Relaxed point defects in Hf7Ni8Sb4Sn4 (I-4m2)

Each is one defect in a periodic cell, named by the atoms that it adds and removes. Nearby atoms may have rearranged, and its site needn't be the most stable one. Unless it was free, the lattice is the bulk crystal's, which may come from another functional.

One Sn vacancy (Hf28Ni32Sb16Sn15, charge -2), relaxed in r2SCAN+rVV10:
91
Lattice="-8.5134 -8.5134 0 8.5134 -8.5134 0 0 0 12.0705" pbc="T T T"
Sb 2.075 -10.593 -0.001
Hf 4.263 -8.508 0.006
Sb -6.45 -6.468 0.008
Sb 6.455 -6.463 0.003
Sb -2.049 -2.058 0
Ni -2.131 -12.773 1.453
Ni 2.134 -12.774 1.462
Ni -6.311 -8.527 1.54
Ni -2.195 -8.521 1.522
Ni 2.195 -8.523 1.526
Ni 6.307 -8.526 1.545
Ni -2.137 -4.266 1.465
Ni 2.135 -4.266 1.462
Sn -0.004 -8.518 2.915
Sn -0.002 -0.006 2.923
Sn -0.004 -12.775 3.008
Hf -6.377 -10.638 3.013
Hf -2.134 -10.644 3.011
Hf 2.125 -10.646 3.014
Hf 6.375 -10.639 3.019
Sn -4.259 -8.516 3.013
Sn 4.249 -8.524 3.015
Hf -6.385 -6.394 3.015
Hf -2.142 -6.403 3.014
Hf 2.137 -6.399 3.011
Hf 6.382 -6.394 3.015
Sn -0.004 -4.262 3.013
Sn -4.26 -4.262 3.106
Sn 4.257 -4.262 3.1
Ni -4.267 -10.57 4.485
Ni 4.245 -10.583 4.505
Ni -4.263 -6.452 4.503
Ni 4.249 -6.465 4.482
Ni 0.001 -14.904 4.569
Ni -0.004 -10.636 4.562
Ni -0.006 -6.394 4.56
Ni -0.004 -2.127 4.566
Hf -0.001 -17.019 6.041
Sb 2.184 -14.828 6.047
Sb -2.212 -10.712 6.02
Sb 2.172 -10.692 6.03
Sb 6.308 -10.716 6.035
Hf -4.259 -8.517 6.03
Hf -0.005 -8.518 6.028
Hf 4.268 -8.511 6.026
Sb -2.208 -6.314 6.032
Sb 2.204 -6.308 6.029
Sb 6.307 -6.316 6.026
Hf -0.004 -4.259 6.048
Sb 2.2 -2.204 6.034
Hf -0.016 -12.768 6.153
Ni -2.079 -12.772 7.532
Ni 2.114 -12.734 7.539
Ni -6.397 -8.508 7.503
Ni -2.116 -8.523 7.5
Ni 2.13 -8.503 7.498
Ni 6.405 -8.511 7.499
Ni -2.075 -4.26 7.572
Ni 2.048 -4.258 7.571
Sn -4.253 -12.77 8.949
Hf -1.98 -14.76 9.047
Sn 4.246 -12.774 8.987
Hf -1.993 -10.785 9.024
Sn -4.256 -8.521 9.047
Sn 4.299 -8.471 9.048
Hf -2.134 -6.391 9.047
Sn -0.007 -4.264 9.048
Hf -2.119 -2.129 9.047
Hf 2.131 -2.135 9.05
Hf 2.001 -14.784 9.074
Hf 2.127 -10.639 9.051
Sn -0.002 -8.517 9.107
Hf 2.135 -6.373 9.052
Sn 0.004 -0.007 9.137
Ni -0.002 -6.332 10.525
Ni 0.002 -2.212 10.528
Ni 0.006 -14.876 10.574
Ni -4.243 -10.659 10.592
Ni 0.04 -10.642 10.559
Ni 4.268 -10.641 10.597
Ni -4.264 -6.377 10.595
Ni 4.265 -6.367 10.599
Hf 0.009 -12.785 11.925
Hf -4.242 -12.775 12.055
Sb -2.053 -10.588 12.05
Hf -4.257 -8.521 12.068
Sb -2.058 -6.464 12.064
Sb 2.056 -6.465 12.062
Hf -4.26 -4.263 12.068
Hf 0.004 -4.264 12.052
Sb 2.057 -2.061 12.064

One Sn vacancy (Hf28Ni32Sb16Sn15, charge -4), relaxed in r2SCAN+rVV10:
91
Lattice="-8.5134 -8.5134 0 8.5134 -8.5134 0 0 0 12.0705" pbc="T T T"
Sb -2.061 -10.571 0.001
Hf -4.256 -8.514 0.001
Hf 4.258 -8.516 0.001
Sb 6.452 -6.458 0.001
Ni -2.139 -12.771 1.463
Ni 2.137 -12.772 1.46
Ni -6.309 -8.522 1.54
Ni -2.201 -8.507 1.538
Ni 2.204 -8.507 1.54
Ni 6.313 -8.522 1.538
Ni -2.135 -4.258 1.461
Ni 2.138 -4.258 1.463
Sn 0.001 -8.516 2.919
Sn 0.001 0 2.92
Sn -0.001 -12.772 3.017
Hf -6.373 -10.634 3.014
Hf -2.129 -10.641 3.016
Hf 2.131 -10.641 3.01
Hf 6.379 -10.636 3.013
Sn -4.255 -8.513 3.014
Sn 4.258 -8.516 3.013
Hf -6.383 -6.388 3.011
Hf -2.134 -6.394 3.013
Hf 2.14 -6.395 3.013
Hf 6.385 -6.388 3.016
Sn 0.001 -4.258 3.011
Sn -4.257 -4.258 3.102
Sn 4.259 -4.258 3.105
Ni -4.261 -10.57 4.487
Ni 4.265 -10.571 4.486
Ni -4.248 -6.457 4.486
Ni 4.252 -6.46 4.486
Ni 0 -14.907 4.569
Ni 0 -10.636 4.569
Ni 0.003 -6.393 4.563
Ni 0.002 -2.123 4.563
Hf 0.003 -17.016 6.039
Sb -6.309 -10.715 6.033
Sb -2.202 -10.715 6.029
Sb 2.203 -10.704 6.025
Hf -4.251 -8.517 6.025
Hf 0.003 -8.527 6.039
Hf 4.262 -8.512 6.025
Sb -6.31 -6.325 6.025
Sb -2.201 -6.312 6.032
Sb 2.204 -6.313 6.033
Sb 6.311 -6.315 6.029
Hf 0.003 -4.258 6.045
Sb -2.201 -2.204 6.032
Hf 0.007 -12.771 6.214
Ni -2.093 -12.772 7.545
Ni 2.114 -12.772 7.531
Ni -6.394 -8.518 7.494
Ni -2.115 -8.517 7.498
Ni 2.119 -8.512 7.494
Ni 6.399 -8.512 7.498
Ni -2.049 -4.258 7.568
Ni 2.055 -4.258 7.568
Hf -1.994 -14.768 9.049
Hf 1.998 -14.765 9.044
Hf -1.994 -10.775 9.049
Hf 1.998 -10.778 9.044
Sn -4.258 -8.514 9.046
Sn 4.256 -8.515 9.046
Hf -2.125 -6.385 9.048
Hf 2.131 -6.383 9.048
Sn -4.25 -4.258 8.964
Sn 0.001 -4.258 9.048
Sn 4.256 -4.258 8.959
Hf -2.125 -2.131 9.048
Hf 2.132 -2.133 9.048
Sn 0.005 -8.511 9.128
Sn 0.005 -0.005 9.127
Ni 0.002 -6.312 10.528
Ni 0.002 -2.204 10.528
Ni 0.001 -14.878 10.563
Ni -4.252 -10.655 10.597
Ni 0.001 -10.665 10.563
Ni 4.258 -10.654 10.598
Ni -4.255 -6.375 10.599
Ni 4.261 -6.375 10.597
Hf 0.001 -12.771 11.905
Hf -4.242 -12.771 12.058
Hf 4.246 -12.771 12.057
Sb -6.457 -10.568 12.064
Sb 2.062 -10.57 12.068
Sb -6.451 -6.459 12.068
Sb -2.055 -6.459 12.063
Sb 2.056 -6.461 12.064
Hf 0.003 -4.258 12.053
Sb -2.056 -2.057 12.063

One Sn vacancy (Hf28Ni32Sb16Sn15, charge -1, atomic moments summing to 0.7 μB), relaxed in r2SCAN+rVV10:
91
Lattice="-8.5134 -8.5134 0 8.5134 -8.5134 0 0 0 12.0705" pbc="T T T"
Sb 2.072 -10.585 0.003
Hf -4.251 -8.524 0
Hf 4.26 -8.509 0.002
Sb -6.439 -6.449 0.005
Hf -4.254 -4.257 0.001
Ni -2.124 -12.771 1.45
Ni 2.13 -12.772 1.462
Ni -6.314 -8.514 1.53
Ni -2.198 -8.517 1.528
Ni 2.198 -8.519 1.529
Ni 6.314 -8.514 1.531
Ni -2.135 -4.26 1.464
Ni 2.134 -4.259 1.459
Sn -0.003 -8.515 2.916
Sn -0.003 -0.001 2.918
Sn -0.004 -12.772 3.012
Hf -6.378 -10.634 3.011
Hf -2.134 -10.64 3.012
Hf 2.127 -10.641 3.017
Hf 6.372 -10.632 3.017
Sn -4.261 -8.51 3.014
Sn 4.251 -8.521 3.014
Hf -6.385 -6.39 3.019
Hf -2.14 -6.398 3.017
Hf 2.135 -6.395 3.011
Hf 6.379 -6.391 3.014
Sn -0.004 -4.259 3.012
Sn -4.26 -4.258 3.107
Sn 4.257 -4.259 3.098
Ni -4.265 -10.567 4.483
Ni 4.241 -10.583 4.509
Ni 4.248 -6.463 4.482
Ni -4.269 -6.447 4.508
Ni -0.001 -14.902 4.566
Ni -0.002 -10.639 4.565
Ni -0.007 -6.393 4.562
Ni -0.007 -2.124 4.562
Hf -0.003 -17.02 6.032
Sb 2.175 -14.831 6.046
Sb -2.212 -10.714 6.022
Sb 2.169 -10.709 6.044
Sb 6.306 -10.716 6.034
Hf -4.253 -8.517 6.027
Hf -0.003 -8.52 6.031
Hf 4.26 -8.512 6.025
Sb -2.207 -6.314 6.034
Sb 2.201 -6.31 6.03
Sb 6.302 -6.315 6.023
Hf -0.006 -4.258 6.047
Sb 2.2 -2.206 6.03
Hf -0.025 -12.772 6.134
Ni -2.078 -12.773 7.536
Ni -6.39 -8.512 7.503
Ni -2.112 -8.525 7.501
Ni 2.127 -8.514 7.504
Ni 6.4 -8.507 7.5
Ni 2.098 -12.765 7.558
Ni -2.08 -4.259 7.574
Ni 2.045 -4.258 7.571
Sn 4.259 -4.258 8.946
Hf -2.001 -14.772 9.032
Sn 4.242 -12.773 8.988
Hf -1.999 -10.776 9.028
Sn -4.235 -8.54 9.047
Sn 4.289 -8.479 9.047
Hf -2.126 -6.39 9.046
Sn -0.009 -4.258 9.047
Hf -2.126 -2.128 9.046
Hf 2.078 -14.864 9.068
Hf 2.108 -10.651 9.064
Sn -0.002 -8.517 9.118
Hf 2.131 -6.376 9.05
Hf 2.134 -2.14 9.05
Sn 0 -0.003 9.117
Ni -0.001 -6.323 10.524
Ni 0 -2.194 10.524
Ni 0.022 -14.903 10.579
Ni -4.24 -10.66 10.592
Ni 0.031 -10.648 10.571
Ni 4.26 -10.643 10.594
Ni -4.256 -6.382 10.595
Ni 4.27 -6.369 10.594
Hf 0.013 -12.776 11.953
Hf 0.004 -4.257 12.049
Sb -2.059 -14.962 12.06
Hf -4.245 -12.771 12.055
Sb -6.455 -10.569 12.06
Sb -2.054 -10.581 12.054
Sb -2.052 -6.462 12.066
Sb 2.056 -6.462 12.061
Sb -2.051 -2.055 12.066

One interstitial Ni atom (Hf28Ni33Sb16Sn16, charge +3, atomic moments summing to 1.2 μB), loosely relaxed in r2SCAN+rVV10:
93
Lattice="-8.5134 -8.5134 0 8.5134 -8.5134 0 0 0 12.0705" pbc="T T T"
Hf -0.001 -12.763 0.001
Ni -8.466 -8.507 0.02
Hf -4.246 -8.516 0.004
Hf -4.256 -4.258 -0.001
Hf 0 -4.268 0.004
Hf 4.255 -4.256 -0.001
Ni -2.135 -12.772 1.467
Ni 2.132 -12.766 1.471
Ni -6.392 -8.521 1.48
Ni -2.209 -8.514 1.533
Ni 2.209 -8.515 1.533
Ni 6.402 -8.515 1.461
Ni -2.135 -4.256 1.466
Ni 2.132 -4.262 1.471
Sn -0.001 -8.514 2.913
Hf -2.13 -14.893 3.028
Sn 0.001 -12.763 3.021
Hf -2.136 -10.629 3.02
Hf 2.139 -10.628 3.018
Sn -4.28 -8.515 3.001
Sn 4.284 -8.515 2.993
Sn 8.5 -8.515 2.961
Hf -6.378 -6.384 3.024
Hf -2.135 -6.4 3.02
Hf 2.139 -6.402 3.019
Sn 0.001 -4.266 3.022
Hf -2.13 -2.138 3.027
Hf 2.135 -2.134 3.023
Sn -4.257 -4.257 3.11
Sn 4.256 -4.257 3.111
Ni -4.263 -10.57 4.489
Ni 4.262 -10.57 4.488
Ni -4.263 -6.458 4.488
Ni 4.262 -6.461 4.486
Ni 0.002 -14.905 4.56
Ni -0.001 -10.636 4.564
Ni 0 -6.393 4.564
Ni 0.001 -2.124 4.561
Sb -2.209 -10.722 6.033
Sb 2.201 -10.718 6.032
Sb 6.304 -10.72 6.032
Hf -4.254 -8.515 6.021
Hf 0 -8.514 6.031
Hf 4.255 -8.515 6.017
Sb -6.308 -6.307 6.033
Sb -2.208 -6.307 6.034
Sb 2.202 -6.308 6.031
Sb 6.303 -6.308 6.033
Sb 2.204 -2.206 6.033
Hf 0.002 -0.001 6.028
Hf -0.001 -12.771 6.052
Hf -0.002 -4.26 6.053
Ni -6.395 -8.514 7.51
Ni -2.121 -8.515 7.503
Ni 2.116 -8.515 7.501
Ni 6.389 -8.515 7.506
Ni -2.054 -12.78 7.581
Ni 2.05 -12.779 7.581
Ni -2.054 -4.251 7.581
Ni 2.049 -4.25 7.58
Sn -4.259 -4.259 8.944
Sn 4.254 -4.259 8.944
Hf -2.118 -10.657 9.049
Hf -6.369 -10.648 9.045
Hf 6.366 -10.646 9.043
Sn -4.245 -8.515 9.047
Sn 4.238 -8.515 9.04
Hf -6.371 -6.384 9.046
Hf -2.118 -6.374 9.049
Hf 6.366 -6.387 9.044
Sn -0.005 -12.803 9.066
Hf 2.117 -10.658 9.051
Sn -0.002 -8.514 9.131
Hf 2.117 -6.373 9.05
Sn -0.004 -4.226 9.067
Sn -0.005 -0.005 9.085
Ni -0.002 -10.721 10.531
Ni -0.002 -6.311 10.532
Ni -0.016 -14.94 10.599
Ni -4.252 -10.648 10.596
Ni 4.252 -10.649 10.595
Ni -4.251 -6.381 10.595
Ni 4.25 -6.381 10.595
Ni -0.009 -2.095 10.601
Sb 2.088 -14.927 12.061
Sb -2.052 -10.565 12.067
Sb 2.046 -10.566 12.067
Sb 6.421 -10.599 12.065
Hf 4.242 -8.516 12.064
Sb -2.053 -6.462 12.067
Sb 2.046 -6.463 12.067
Sb 6.413 -6.425 12.068
Sb 2.085 -2.101 12.059

One interstitial Sb atom (Hf28Ni32Sb17Sn16, charge +1), loosely relaxed in r2SCAN+rVV10:
93
Lattice="-8.5134 -8.5134 0 8.5134 -8.5134 0 0 0 12.0705" pbc="T T T"
Hf -4.255 -12.768 0.002
Sb -2.051 -10.599 0.004
Hf -4.255 -8.523 0.037
Sb 2.041 -2.076 0.006
Sb -4.194 -5.878 1.408
Ni -2.118 -12.788 1.465
Ni 2.15 -12.815 1.479
Ni 2.208 -8.499 1.525
Ni 6.308 -8.52 1.518
Ni -2.144 -4.301 1.482
Ni 2.117 -4.272 1.466
Ni -6.337 -8.579 1.572
Ni -2.173 -8.596 1.574
Sn 0.036 -8.56 2.924
Sn -0.028 -0.042 2.924
Sn 0.021 -12.795 3.017
Hf -2.116 -10.685 3.037
Hf 2.145 -10.63 3.002
Hf 6.369 -10.633 3.001
Sn 4.257 -8.499 2.995
Hf 2.134 -6.393 3.008
Hf 6.382 -6.401 3.002
Sn -0.03 -4.286 3.013
Hf 2.119 -2.172 3.034
Sn -4.26 -8.622 3.084
Hf -6.418 -6.475 3.084
Hf -2.076 -6.498 3.117
Sn 4.258 -4.276 3.1
Sn 4.244 -12.738 3.673
Ni -4.258 -10.639 4.535
Ni 4.258 -10.485 4.543
Ni 4.26 -6.451 4.478
Ni -0.011 -14.923 4.569
Ni 0.022 -10.653 4.563
Ni -4.261 -6.548 4.608
Ni 0.025 -6.41 4.578
Ni -0.019 -2.143 4.557
Sb -2.205 -14.807 6.017
Hf -0.002 -12.776 6.039
Sb -2.187 -10.725 6.045
Sb 2.197 -10.691 6.036
Sb 6.32 -10.696 6.035
Hf 0.008 -8.518 6.039
Hf 4.261 -8.466 6.023
Sb 2.213 -6.289 6.019
Hf 0.005 -4.268 6.04
Sb 2.189 -2.215 6.043
Hf 0.001 -0.01 6.036
Hf -4.254 -8.57 6.082
Sb -6.328 -6.347 6.079
Sb -2.197 -6.341 6.093
Ni 2.039 -12.767 7.54
Ni -6.401 -8.526 7.528
Ni -2.111 -8.527 7.532
Ni 2.119 -8.491 7.482
Ni 6.4 -8.495 7.483
Ni -2.035 -4.247 7.548
Ni -2.056 -12.76 7.567
Ni 2.059 -4.245 7.567
Sn -4.255 -4.261 8.771
Hf -2.142 -14.867 9.019
Sn 0 -12.754 9.039
Sn -4.256 -12.741 8.95
Hf 2.126 -10.623 9.03
Hf 6.393 -10.63 9.03
Sn 4.26 -8.447 9
Hf 2.153 -6.355 9.018
Sn 0.004 -4.247 9.04
Hf 2.126 -14.875 9.062
Hf -2.119 -10.644 9.06
Sn -4.258 -8.516 9.076
Sn 0.017 -8.506 9.135
Sn 8.499 -8.507 9.139
Hf -2.123 -6.365 9.065
Hf 2.115 -2.133 9.064
Ni -0.071 -14.82 10.484
Ni -0.007 -10.707 10.524
Ni 4.253 -10.495 10.458
Ni 0.086 -6.314 10.478
Ni -0.01 -2.197 10.529
Ni -4.259 -10.642 10.614
Ni -4.271 -6.386 10.591
Ni 4.262 -6.347 10.588
Hf 4.188 -12.519 11.723
Sb 1.811 -15.154 12.012
Hf 4.257 -8.493 12.047
Sb -1.771 -6.677 12.017
Hf -0.014 -4.261 12.049
Hf 0.027 -12.771 12.055
Sb 1.987 -10.501 12.066
Sb 6.445 -6.453 12.05
Sb 2.076 -6.449 12.051
Sb -2.048 -2.048 12.059

One interstitial Sb atom (Hf28Ni32Sb17Sn16, charge -1), loosely relaxed in r2SCAN+rVV10:
93
Lattice="-8.5134 -8.5134 0 8.5134 -8.5134 0 0 0 12.0705" pbc="T T T"
Sb -2.072 -10.59 0.005
Hf 4.242 -8.553 0.043
Hf -4.27 -8.531 0.044
Sb -2.042 -6.518 0.029
Sb 2.047 -6.47 0.035
Sb 6.441 -6.489 0.005
Hf 0.007 -4.284 0.043
Hf 4.257 -4.283 0.012
Sb 2.047 -2.097 0.034
Sb -2.04 -2.05 0.027
Sb 1.886 -10.372 0.085
Sb -6.631 -6.713 0.084
Hf -4.035 -4.28 0.416
Ni -2.128 -12.796 1.457
Ni 2.131 -12.793 1.522
Ni 2.162 -4.283 1.498
Ni -6.328 -8.629 1.606
Ni -2.202 -8.543 1.558
Ni 2.186 -8.452 1.605
Ni 6.311 -8.536 1.555
Ni -1.985 -4.284 1.637
Sn -0.004 -8.519 2.936
Sn -0.005 -0.049 2.935
Sn -0.013 -12.797 3
Hf -2.136 -10.657 3.019
Hf 2.14 -10.656 3.02
Sn -4.253 -8.541 3.044
Sn 4.26 -8.541 3.043
Hf -6.374 -6.423 3.018
Hf 6.377 -6.424 3.018
Hf -2.121 -6.418 3.055
Hf 2.152 -6.393 3.066
Sn 0.062 -4.284 3.084
Sn 4.282 -4.284 3.13
Hf -2.122 -2.15 3.054
Hf 2.151 -2.175 3.067
Sn -4.276 -4.285 3.348
Ni -0.029 -14.947 4.546
Ni -4.25 -10.596 4.518
Ni -0.029 -10.649 4.547
Ni 4.263 -6.487 4.517
Ni 4.255 -10.571 4.55
Ni -4.257 -6.511 4.551
Ni 0.021 -6.424 4.6
Ni 0.02 -2.144 4.6
Sb 2.15 -14.872 5.988
Hf -0.082 -12.798 5.993
Sb -2.22 -10.723 6.041
Sb 2.15 -10.723 5.989
Sb -2.176 -6.351 6.047
Sb 6.291 -6.361 6.042
Sb -2.181 -2.219 6.046
Hf -4.269 -8.543 6.059
Hf -0.01 -8.535 6.052
Hf 4.244 -8.54 6.058
Sb 2.221 -6.333 6.071
Hf 0.06 -4.284 6.058
Sb 2.221 -2.237 6.071
Hf -0.011 -0.034 6.052
Ni 1.922 -12.798 7.423
Ni -6.417 -8.567 7.512
Ni 6.366 -8.562 7.528
Ni -2.145 -8.521 7.528
Ni 2.097 -8.515 7.513
Ni -1.945 -4.284 7.511
Ni -2.127 -12.799 7.557
Ni 2.063 -4.285 7.611
Sn -4.243 -4.294 8.182
Hf 2.048 -14.958 8.976
Sn -0.094 -12.798 8.998
Hf 2.051 -10.638 8.977
Sn 4.232 -4.285 8.985
Hf -2.164 -10.661 9.053
Sn 4.224 -8.562 9.077
Sn -4.288 -8.521 9.076
Hf -2.158 -6.384 9.073
Hf 2.106 -6.408 9.083
Hf 6.35 -6.422 9.053
Sn 0.002 -4.284 9.087
Hf -2.163 -2.187 9.074
Hf 2.106 -2.161 9.082
Sn -0.049 -8.504 9.163
Sn -0.052 -0.066 9.162
Ni -0.065 -14.876 10.51
Ni -0.064 -10.719 10.511
Sb 2.762 -12.8 10.569
Ni -4.275 -10.663 10.619
Ni 4.232 -10.655 10.644
Ni -4.282 -6.43 10.644
Ni 4.237 -6.419 10.62
Ni -0.014 -6.329 10.566
Ni -0.015 -2.24 10.566
Hf 0.034 -12.797 12.038

Hf in place of one Ni atom (Hf29Ni31Sb16Sn16, charge -2), loosely relaxed in r2SCAN+rVV10:
92
Lattice="-8.5134 -8.5134 0 8.5134 -8.5134 0 0 0 12.0705" pbc="T T T"
Sb -2.064 -14.921 0.004
Sb 2.069 -14.935 0.047
Hf 4.262 -12.762 0.005
Hf 0.006 -12.701 0.009
Sb -2.049 -10.545 0.011
Sb -2.048 -6.48 0.011
Hf 0.006 -4.325 0.009
Hf 4.262 -4.264 0.004
Sb -2.064 -2.105 0.004
Sb 2.069 -2.091 0.047
Ni -2.152 -12.735 1.475
Ni 2.149 -12.734 1.477
Ni -6.299 -8.513 1.512
Ni 2.217 -8.513 1.533
Ni 6.299 -8.513 1.49
Ni -2.152 -4.291 1.475
Ni 2.149 -4.293 1.477
Ni -2.215 -8.513 1.553
Sn 8.509 -8.513 2.72
Sn -0.004 -8.513 2.908
Hf 2.124 -14.887 3.037
Sn -0.01 -12.713 2.993
Hf -2.154 -10.616 3.037
Hf 2.141 -10.618 3.021
Hf 6.371 -10.641 2.994
Sn -4.282 -8.513 3.028
Sn 4.269 -8.513 3.011
Hf -2.154 -6.41 3.037
Hf 2.141 -6.408 3.021
Hf 6.371 -6.385 2.994
Sn -0.009 -4.313 2.992
Hf 2.124 -2.139 3.037
Sn 4.253 -12.772 3.126
Sn 4.253 -4.254 3.126
Ni -0.036 -14.823 4.444
Ni -0.036 -2.204 4.444
Ni -4.284 -10.571 4.504
Ni 4.264 -10.565 4.486
Ni -4.284 -6.455 4.505
Ni 4.263 -6.461 4.486
Ni -0.005 -10.606 4.563
Ni -0.005 -6.42 4.563
Hf 8.324 -8.514 5.638
Sb -2.207 -14.771 6.01
Hf 0.02 -12.746 6.017
Sb -2.231 -10.701 6.038
Sb 2.215 -10.68 6.019
Hf -4.361 -8.513 6.04
Hf -0.009 -8.513 6.038
Hf 4.344 -8.513 6.027
Sb -2.231 -6.325 6.039
Sb 2.214 -6.347 6.019
Hf 0.02 -4.281 6.017
Sb -2.207 -2.255 6.01
Sb 2.136 -14.825 6.062
Sb 2.136 -2.203 6.062
Ni -2.162 -8.513 7.511
Ni 2.151 -8.514 7.498
Ni 6.54 -8.514 7.513
Ni -2.034 -12.744 7.564
Ni 2.071 -12.681 7.566
Ni -2.034 -4.282 7.564
Ni 2.071 -4.346 7.566
Hf -7.027 -8.515 7.762
Sn 4.306 -4.307 8.939
Sn -4.207 -4.206 8.939
Hf -2.063 -14.895 9.033
Sn -0.002 -12.707 9.043
Sn -4.379 -8.513 9.038
Sn 4.315 -8.513 9.034
Sn -0.003 -4.32 9.043
Hf -2.063 -2.131 9.032
Hf -2.144 -10.614 9.054
Hf 2.145 -10.622 9.051
Sn -0.001 -8.513 9.118
Hf -2.144 -6.412 9.054
Hf 2.146 -6.405 9.051
Hf 2.197 -14.69 9.157
Hf 2.196 -2.338 9.158
Sn 8.25 -8.513 9.869
Ni 0.007 -10.67 10.532
Ni 0.007 -6.356 10.532
Ni 0.01 -14.696 10.619
Ni -4.223 -10.671 10.633
Ni 4.284 -10.641 10.589
Ni -4.223 -6.355 10.633
Ni 4.284 -6.386 10.589
Ni 0.011 -2.33 10.618
Sb 2.069 -10.545 12.064
Hf -4.249 -8.513 12.068
Hf 4.274 -8.513 12.058
Sb 2.069 -6.481 12.064

Hf in place of one Ni atom (Hf29Ni31Sb16Sn16, charge -1, atomic moments summing to 0.8 μB), loosely relaxed in r2SCAN+rVV10:
92
Lattice="-8.5134 -8.5134 0 8.5134 -8.5134 0 0 0 12.0705" pbc="T T T"
Sb -2.07 -14.916 0.006
Sb 2.07 -14.934 0.046
Hf 0.007 -12.697 0.009
Sb -2.049 -10.544 0.008
Sb -2.049 -6.483 0.008
Hf -4.251 -4.252 0.003
Hf 0.007 -4.329 0.009
Hf 4.262 -4.261 0.003
Sb -2.07 -2.11 0.006
Sb 2.07 -2.093 0.046
Ni -2.15 -12.734 1.473
Ni 2.148 -12.736 1.479
Ni -6.298 -8.513 1.51
Ni 2.216 -8.513 1.533
Ni 6.296 -8.513 1.492
Ni -2.15 -4.292 1.473
Ni 2.148 -4.291 1.479
Ni -2.216 -8.513 1.55
Sn 8.508 -8.514 2.715
Sn -0.005 -8.513 2.906
Hf 2.125 -14.888 3.036
Sn -0.01 -12.715 2.993
Hf -2.154 -10.616 3.036
Hf 2.142 -10.618 3.021
Hf 6.37 -10.647 2.991
Sn -4.28 -8.513 3.026
Sn 4.267 -8.513 3.011
Hf -2.154 -6.41 3.036
Hf 2.142 -6.408 3.021
Hf 6.37 -6.38 2.991
Sn -0.009 -4.312 2.994
Hf 2.125 -2.138 3.036
Sn 4.252 -12.772 3.126
Sn 4.252 -4.255 3.126
Ni -0.034 -14.823 4.446
Ni -0.034 -2.204 4.446
Ni -4.284 -10.57 4.505
Ni 4.266 -10.563 4.489
Ni -4.284 -6.457 4.505
Ni 4.266 -6.464 4.489
Ni -0.005 -10.606 4.561
Ni -0.005 -6.42 4.561
Hf 8.339 -8.513 5.634
Sb -2.206 -14.769 6.01
Hf 0.019 -12.738 6.017
Sb -2.232 -10.697 6.039
Sb 2.214 -10.673 6.02
Hf -4.361 -8.513 6.036
Hf -0.01 -8.513 6.038
Hf 4.335 -8.513 6.032
Sb 2.214 -6.353 6.02
Sb -2.232 -6.329 6.039
Hf 0.019 -4.288 6.017
Sb -2.206 -2.257 6.01
Sb 2.142 -14.8 6.063
Sb 2.142 -2.227 6.063
Ni -2.167 -8.513 7.51
Ni 2.151 -8.513 7.499
Ni 6.554 -8.513 7.518
Ni -2.032 -12.748 7.563
Ni 2.072 -12.675 7.568
Ni 2.072 -4.352 7.568
Ni -2.032 -4.279 7.563
Hf -7.076 -8.514 7.755
Sn 4.308 -12.715 8.937
Sn 4.308 -4.312 8.937
Hf -2.057 -14.893 9.028
Sn -0.004 -12.704 9.042
Sn -4.386 -8.513 9.035
Sn 4.318 -8.513 9.036
Sn -0.003 -4.322 9.042
Hf -2.056 -2.133 9.028
Hf -2.146 -10.615 9.054
Hf 2.146 -10.619 9.053
Sn -0.003 -8.513 9.118
Hf -2.146 -6.411 9.054
Hf 2.146 -6.407 9.053
Hf 2.194 -14.685 9.155
Hf 2.194 -2.342 9.155
Sn 8.278 -8.513 9.919
Ni 0.006 -10.671 10.531
Ni 0.006 -6.356 10.531
Ni 0.008 -14.697 10.616
Ni -4.226 -10.671 10.627
Ni 4.287 -10.64 10.589
Ni -4.225 -6.356 10.627
Ni 4.287 -6.387 10.589
Ni 0.008 -2.33 10.616
Sb 2.07 -10.545 12.063
Hf -4.248 -8.513 12.065
Hf 4.27 -8.513 12.063
Sb 2.07 -6.481 12.063
